Relaxed surfaces of SnGeO4 (P-421m)

Miller indices refer to the conventional cell with roughly a = 4.6 Å, c = 6.0 Å. A slab's termination, or an adsorbate's site, needn't be the most stable one. Unless it was free, the lattice is the bulk crystal's, which may come from another functional.

A (110) slab (8 Ge, 32 O and 8 Sn atoms), relaxed in r2SCAN+rVV10:
48
Lattice="6.0805 0 0 0 6.4624 0 0 0 26.5719" pbc="T T F"
O 0.877 4.847 7.095
O 3.667 4.847 7.079
Ge 2.296 4.847 8.205
Sn 5.289 4.847 8.191
O 2.389 0.395 8.297
O 5.199 0.444 8.345
O 2.389 2.836 8.297
O 5.199 2.787 8.345
Sn 0.781 1.616 8.542
Ge 3.765 1.616 8.664
O 0.852 4.847 9.548
O 3.733 4.847 9.676
O 0.852 1.616 10.529
O 3.723 1.616 10.454
Sn 0.804 4.847 11.547
Ge 3.766 4.847 11.534
O 2.377 3.534 11.638
O 2.377 6.159 11.638
O 5.227 3.632 11.67
O 5.227 6.062 11.67
Ge 2.315 1.616 11.774
Sn 5.294 1.616 11.812
O 0.88 1.616 12.965
O 3.689 1.616 13.034
O 3.689 4.847 13.538
O 0.88 4.847 13.607
Ge 2.315 4.847 14.798
Sn 5.294 4.847 14.76
O 2.377 0.303 14.934
O 5.227 0.4 14.902
O 5.227 2.831 14.902
O 2.377 2.928 14.934
Sn 0.804 1.616 15.025
Ge 3.766 1.616 15.038
O 0.852 4.847 16.043
O 3.723 4.847 16.118
O 3.733 1.616 16.896
O 0.852 1.616 17.024
Ge 3.765 4.847 17.908
Sn 0.781 4.847 18.03
O 5.199 3.675 18.226
O 5.199 6.019 18.226
O 2.389 3.627 18.275
O 2.389 6.067 18.275
Ge 2.296 1.616 18.367
Sn 5.289 1.616 18.381
O 0.877 1.616 19.477
O 3.667 1.616 19.493

A (101) slab (6 Ge, 24 O and 6 Sn atoms), relaxed in r2SCAN+rVV10:
36
Lattice="4.5696 0 0 0 7.6062 0 0 0 24.665" pbc="T T F"
O 0.812 6.537 7.054
O 4.008 1.827 7.247
Ge 0.019 0.282 7.773
O 1.493 3.694 7.839
Sn 2.033 5.47 8.307
O 3.113 7.203 8.548
Sn 4.568 2.889 8.907
O 0.967 1.013 9.114
O 3.691 4.719 9.316
O 1.316 6.206 10.026
Ge 2.306 0.248 10.165
O 3.16 1.943 10.15
O 0.795 3.647 10.731
Ge 4.519 5.303 10.986
O 3.664 7 11.133
O 1.508 0.885 11.71
Sn 2.287 2.774 11.812
O 3.15 4.597 12.062
O 0.865 5.868 12.603
Sn 0.002 0.085 12.853
O 3.792 1.974 12.955
O 1.379 3.464 13.532
Ge 2.234 5.162 13.679
O 3.08 6.818 13.934
O 0.876 0.915 14.515
Ge 0.021 2.611 14.5
O 3.6 4.259 14.639
O 1.407 5.745 15.349
O 3.252 1.845 15.551
Sn 2.283 7.576 15.758
O 0.828 3.261 16.117
Sn 4.318 4.995 16.358
O 3.778 6.77 16.826
Ge 2.304 2.576 16.893
O 1.723 1.031 17.418
O 3.097 3.928 17.611

A (100) slab (6 Ge, 24 O and 6 Sn atoms), relaxed in r2SCAN+rVV10:
36
Lattice="4.5696 0 0 0 6.0805 0 0 0 27.5413" pbc="T T F"
O 2.862 2.46 7.004
O 3.085 5.225 7.126
Sn 2.364 0.803 7.995
Ge 2.441 3.821 8.093
O 1.339 5.226 8.809
O 1.262 2.353 8.903
O 3.681 0.864 9.523
O 3.633 3.706 9.474
Ge 0.044 2.305 10.337
Sn 0.038 5.29 10.343
O 0.893 0.856 11.195
O 0.972 3.703 11.233
O 3.255 2.377 11.723
O 3.185 5.216 11.784
Sn 2.327 0.798 12.628
Ge 2.323 3.756 12.626
O 1.394 2.376 13.534
O 1.461 5.216 13.469
O 3.679 3.704 14.007
O 3.746 0.864 14.073
Ge 0.038 2.324 14.915
Sn 0.042 5.282 14.913
O 0.9 0.865 15.757
O 0.97 3.704 15.818
O 3.257 2.378 16.308
O 3.177 5.224 16.346
Sn 2.323 0.79 17.199
Ge 2.329 3.775 17.204
O 1.396 5.216 18.018
O 1.348 2.375 18.067
O 3.547 3.728 18.639
O 3.624 0.854 18.732
Ge 0.156 2.26 19.448
Sn 0.079 5.278 19.546
O 0.8 0.856 20.415
O 0.577 3.62 20.538

A (201) slab (10 Ge, 40 O and 10 Sn atoms), relaxed in r2SCAN+rVV10:
60
Lattice="4.5696 0 0 0 12.9912 0 0 0 25.0218" pbc="T T F"
O 2.776 1.014 7.093
O 1.267 10.597 7.338
O 4.05 8.439 7.51
Sn 2.128 12.258 7.676
O 0.937 5.631 7.999
O 3.108 3.53 8.12
Ge 0.109 7.07 8.393
Ge 2.411 1.977 8.602
Sn 0.06 9.872 8.825
O 3.643 11.7 8.846
O 1.149 0.443 8.919
Sn 2.216 4.816 9.37
O 3.256 6.602 9.378
O 1.108 8.16 9.432
O 1.308 2.998 9.727
O 3.549 1.337 9.864
Ge 4.562 12.742 10.223
O 3.267 9.268 10.3
O 0.923 11.101 10.304
Ge 2.355 7.606 10.711
O 3.647 4.389 10.896
O 1.34 5.985 10.906
Sn 4.541 2.56 11.169
O 0.921 0.754 11.513
O 3.24 12.317 11.481
Sn 2.349 10.506 11.654
O 3.678 7.092 11.938
O 1.526 8.676 12.001
Ge 4.556 5.441 12.176
O 3.133 1.957 12.51
O 0.848 3.801 12.512
Ge 2.271 0.317 12.846
O 3.811 10.074 13.021
O 1.393 11.658 13.084
Sn 0.065 8.244 13.368
O 3.206 5.005 13.509
O 0.955 6.432 13.541
Sn 2.256 3.199 13.853
O 1.362 1.369 14.126
O 3.625 12.765 14.116
Ge 0.07 11.144 14.311
O 3.208 7.648 14.718
O 0.982 9.481 14.722
Ge 2.277 6.007 14.799
O 1.264 4.421 15.158
O 3.593 2.76 15.294
O 3.393 10.589 15.59
O 0.971 12.147 15.644
Sn 4.501 0.943 15.652
O 3.434 5.315 16.103
O 1.358 7.049 16.176
Sn 2.345 8.877 16.196
Ge 0.126 3.781 16.42
Ge 2.393 11.679 16.628
O 0.823 2.228 16.902
O 3.221 0.128 17.022
Sn 4.413 6.491 17.346
O 1.765 10.311 17.512
O 3.551 8.153 17.684
O 0.491 4.744 17.929

A (302) slab (16 Ge, 64 O and 16 Sn atoms), relaxed in r2SCAN+rVV10:
96
Lattice="4.5696 0 0 0 20.4028 0 0 0 25.5421" pbc="T T F"
O 4.035 2.44 7.058
O 1.26 4.594 7.104
O 2.751 8.02 7.186
O 0.877 19.966 7.332
Sn 2.108 6.226 7.598
Ge 0.066 0.998 7.825
O 4.033 15.346 8.332
Sn 0.046 3.75 8.512
O 3.079 10.42 8.456
O 0.893 12.5 8.562
O 1.514 17.286 8.591
O 3.176 0.446 8.716
O 3.629 5.557 8.699
Ge 2.389 8.828 8.787
Sn 2.075 19.102 8.762
O 1.057 1.97 8.976
O 1.132 7.266 8.954
Ge 0.076 13.905 9.085
Sn 2.188 11.571 9.833
Sn 0.028 16.653 9.787
O 3.225 3.019 9.908
O 3.718 18.534 9.896
O 3.532 8.066 9.974
O 1.288 9.723 10.013
O 3.212 13.347 10.013
O 0.898 4.813 10.11
Ge 2.356 1.357 10.198
Ge 4.54 6.457 10.187
O 1.035 14.862 10.274
O 1.337 20.141 10.308
O 3.22 15.913 11.186
O 3.693 0.682 11.311
O 3.626 10.993 11.305
Sn 2.323 4.107 11.413
O 3.212 5.918 11.388
Sn 4.517 9.151 11.402
Ge 2.32 14.212 11.44
O 0.845 17.726 11.444
Ge 4.557 19.391 11.436
O 1.324 12.562 11.496
O 1.518 2.248 11.584
O 0.895 7.322 11.57
O 3.657 13.574 12.601
Sn 2.327 17.016 12.648
O 3.2 18.858 12.623
O 3.811 3.529 12.686
O 3.1 8.43 12.67
Ge 4.533 11.908 12.681
Sn 0.043 1.659 12.894
O 1.372 5.101 12.941
Ge 2.248 6.767 12.861
O 0.815 10.245 12.872
O 1.526 15.146 12.856
O 0.915 20.22 12.919
O 3.609 6.113 14.046
O 3.18 11.353 13.972
O 3.803 16.427 13.958
O 3.13 0.949 14.098
Ge 0.035 4.463 14.102
Sn 2.232 9.524 14.14
Sn 0.038 14.568 14.129
Ge 2.273 19.687 14.106
O 1.341 7.682 14.237
O 0.927 12.757 14.154
O 1.408 17.993 14.231
O 0.936 2.762 14.356
O 3.622 18.936 15.234
O 3.32 3.813 15.268
Ge 0.071 17.318 15.345
Ge 2.256 12.218 15.355
O 3.183 13.862 15.432
O 0.927 5.328 15.529
O 3.573 8.952 15.529
O 1.434 0.141 15.646
O 1.247 10.609 15.568
O 0.94 15.656 15.634
Sn 4.473 7.104 15.709
Sn 2.312 2.022 15.755
Ge 2.361 4.77 16.457
O 3.417 11.409 16.588
O 3.341 16.705 16.566
Ge 0.104 9.847 16.755
O 1.345 13.118 16.843
O 0.891 18.228 16.826
Sn 4.36 19.975 16.781
O 3.799 1.389 16.951
O 3.178 6.175 16.98
Sn 2.331 14.925 17.03
O 0.795 8.255 17.086
O 1.748 3.329 17.21
Ge 2.35 17.677 17.717
Sn 4.393 12.449 17.944
O 3.162 19.111 18.21
O 0.466 10.655 18.356
O 3.545 14.081 18.438
O 1.751 16.235 18.484

A (001) slab (4 Ge, 16 O and 4 Sn atoms), relaxed in r2SCAN+rVV10:
24
Lattice="4.5696 0 0 0 4.5696 0 0 0 25.114" pbc="T T F"
O 3.371 1.086 7.035
O 1.199 3.484 7.035
Ge 0 2.285 7.479
Sn 2.285 0 8.507
O 0.89 1.394 8.762
O 3.679 3.175 8.762
O 3.136 0.851 10.305
O 1.433 3.718 10.305
Sn 0 2.285 10.426
Ge 2.285 0 11.746
O 0.931 1.354 11.939
O 3.639 3.216 11.939
O 3.216 0.931 13.175
O 1.354 3.639 13.175
Ge 0 2.285 13.368
Sn 2.285 0 14.688
O 0.851 1.433 14.809
O 3.718 3.136 14.809
O 3.175 0.89 16.352
O 1.394 3.679 16.352
Sn 0 2.285 16.607
Ge 2.285 0 17.635
O 1.086 1.199 18.079
O 3.484 3.371 18.079

A (101) slab (10 Ge, 40 O and 10 Sn atoms), relaxed in r2SCAN+rVV10 with the first 24 atoms held:
60
Lattice="4.5696 0 0 0 7.6062 0 0 0 31.9711" pbc="T T F"
O 0.919 5.897 12.552
Sn 0 0.105 12.766
O 3.717 1.945 13.083
O 1.366 3.464 13.582
Ge 2.285 5.12 13.677
O 3.138 6.799 13.872
O 0.853 0.921 14.446
Ge 0 2.6 14.641
O 3.651 4.256 14.737
O 1.432 5.774 15.235
Sn 2.285 0.008 15.552
O 3.203 1.822 15.766
O 0.919 3.152 16.205
Sn 0 4.965 16.419
O 3.717 6.806 16.736
O 1.366 0.718 17.235
Ge 2.285 2.374 17.33
O 3.138 4.053 17.525
O 0.853 5.781 18.099
Ge 0 7.46 18.294
O 3.651 1.51 18.39
O 1.432 3.029 18.888
Sn 2.285 4.869 19.205
O 3.203 6.683 19.419
O 0.846 6.555 7.03
O 4.013 1.845 7.252
Ge 0.048 0.297 7.748
O 1.503 3.706 7.834
Sn 2.061 5.478 8.29
O 3.147 7.208 8.525
Sn 0.016 2.897 8.916
O 1.009 1.037 9.078
O 3.704 4.717 9.331
O 1.32 6.229 9.987
Ge 2.326 0.261 10.133
O 3.208 1.94 10.192
O 0.836 3.651 10.734
Ge 4.561 5.298 10.989
O 3.657 6.984 11.099
O 1.501 0.901 11.669
Sn 2.291 2.768 11.863
O 3.199 4.571 12.092
O 0.914 0.403 19.879
Sn 0.007 2.206 20.108
O 3.786 4.072 20.302
O 1.372 5.596 20.872
Ge 2.276 7.282 20.982
O 3.121 1.323 21.237
O 0.923 3.034 21.779
Ge 0.041 4.713 21.838
O 3.604 6.351 21.984
O 1.419 0.257 22.64
O 3.294 3.937 22.893
Sn 2.301 2.076 23.055
O 0.863 5.372 23.446
Sn 4.345 7.102 23.681
O 3.788 1.268 24.138
Ge 2.333 4.676 24.223
O 1.728 3.129 24.719
O 3.131 6.025 24.941

A (110) slab (12 Ge, 48 O and 12 Sn atoms), relaxed in r2SCAN+rVV10 with the first 24 atoms held:
72
Lattice="6.0805 0 0 0 6.4624 0 0 0 33.0343" pbc="T T F"
O 3.704 4.847 13.602
O 0.863 4.847 13.696
O 2.377 0.316 14.902
O 5.217 0.41 14.902
Sn 0.798 1.616 14.902
Ge 3.758 1.616 14.902
O 5.217 2.822 14.902
O 2.377 2.915 14.902
Ge 2.323 4.847 14.902
Sn 5.282 4.847 14.902
O 0.863 4.847 16.108
O 3.704 4.847 16.201
O 3.704 1.616 16.834
O 0.863 1.616 16.927
Ge 2.323 1.616 18.133
Sn 5.282 1.616 18.133
O 2.377 3.548 18.133
O 5.217 3.641 18.133
Sn 0.798 4.847 18.133
Ge 3.758 4.847 18.133
O 2.377 6.146 18.133
O 5.217 6.053 18.133
O 0.863 1.616 19.339
O 3.704 1.616 19.432
O 0.872 4.847 7.149
O 3.67 4.847 7.129
O 2.387 0.396 8.283
O 5.194 0.446 8.336
O 2.387 2.835 8.283
O 5.194 2.785 8.336
Ge 2.295 4.847 8.253
Sn 5.287 4.847 8.253
Sn 0.778 1.616 8.497
Ge 3.759 1.616 8.631
O 0.854 4.847 9.609
O 3.727 4.847 9.724
O 3.711 1.616 10.423
O 0.859 1.616 10.483
Sn 0.803 4.847 11.629
Ge 3.767 4.847 11.604
Ge 2.314 1.616 11.726
Sn 5.294 1.616 11.739
O 2.376 3.53 11.67
O 5.226 3.628 11.685
O 5.226 6.066 11.685
O 2.376 6.164 11.67
O 0.872 1.616 12.895
O 3.699 1.616 12.986
O 3.699 4.847 20.048
O 0.872 4.847 20.14
O 5.226 0.396 21.349
O 5.226 2.835 21.349
Ge 2.314 4.847 21.308
Sn 5.294 4.847 21.295
O 2.376 0.299 21.365
Sn 0.803 1.616 21.405
Ge 3.767 1.616 21.431
O 2.376 2.932 21.365
O 0.859 4.847 22.551
O 3.711 4.847 22.611
O 3.727 1.616 23.31
O 0.854 1.616 23.425
Ge 3.759 4.847 24.403
Sn 0.778 4.847 24.537
O 5.194 3.677 24.698
O 5.194 6.017 24.698
Ge 2.295 1.616 24.782
Sn 5.287 1.616 24.781
O 2.387 3.627 24.751
O 2.387 6.066 24.751
O 0.872 1.616 25.886
O 3.67 1.616 25.905
